Relaxed surfaces of AlTe (R3m)

Miller indices refer to the conventional cell with roughly a = 4.1 Å, c = 25.3 Å. A slab's termination, or an adsorbate's site, needn't be the most stable one. Unless it was free, the lattice is the bulk crystal's, which may come from another functional.

A (0001) slab (4 Al and 4 Te atoms), relaxed in r2SCAN with the first 4 atoms held:
8
Lattice="4.1001 0 0 -2.0501 3.5508 0 0 0 28.3333" pbc="T T F"
Al 0 2.367 10.956
Te 0 0 12.216
Te 0 2.367 16.117
Al 2.05 1.184 17.377
Te 0 0 7.137
Al 0 2.367 8.39
Al 2.05 1.184 19.943
Te 0 2.367 21.196

A (0 1 -1 11) slab (14 Al and 14 Te atoms), relaxed in r2SCAN with the first 10 atoms held:
28
Lattice="4.1001 0 0 2.0501 15.8202 0 0 0 28.5314" pbc="T T F"
Al 4.1 13.378 12.873
Al 4.1 1.938 12.968
Te 4.1 10.714 13.181
Te 2.05 3.628 13.333
Al 2.05 10.455 14.89
Al 4.1 14.836 14.986
Te 2.05 7.792 15.199
Te 4.1 0.705 15.35
Al 4.1 7.533 16.907
Al 2.05 11.914 17.003
Te 4.1 4.01 7.279
Te 2.05 7.849 7.364
Al 4.1 6.551 8.227
Al 2.05 3.366 8.851
Te 2.05 0.7 9.117
Al 4.1 0.489 10.831
Al 2.05 4.822 10.939
Te 4.1 6.521 10.95
Te 2.05 13.638 11.178
Te 4.1 4.819 17.011
Te 4.1 13.597 17.383
Al 2.05 4.573 18.683
Al 4.1 8.965 19.052
Te 2.05 10.654 19.389
Te 2.05 2.123 19.737
Al 4.1 3.699 20.79
Al 2.05 6.063 20.757
Te 4.1 7.696 21.432

A (1 0 -1 10) slab (14 Al and 14 Te atoms), relaxed in r2SCAN with the first 10 atoms held:
28
Lattice="4.1001 0 0 0 14.8613 0 0 0 29.0472" pbc="T T F"
Al 0 8.429 13.041
Al 2.05 12.809 13.144
Te 2.05 6.725 13.328
Te 2.05 0.595 13.572
Al 2.05 11.257 15.188
Al 0 0.776 15.291
Te 0 9.553 15.475
Te 0 3.423 15.719
Al 0 14.085 17.335
Te 2.05 12.381 17.623
Te 2.05 2.778 7.171
Te 0 6.617 7.266
Al 0 4.035 8.096
Al 2.05 7.188 8.866
Te 2.05 9.839 9.252
Te 0 3.938 10.816
Al 2.05 5.635 10.884
Al 0 9.976 10.973
Te 0 12.63 11.438
Al 2.05 3.639 17.423
Te 2.05 6.339 17.644
Al 0 6.501 19.329
Al 2.05 2.103 19.498
Te 0 0.396 19.764
Te 0 8.901 20.49
Al 0 4.925 21.34
Al 2.05 7.277 21.476
Te 2.05 3.261 21.936
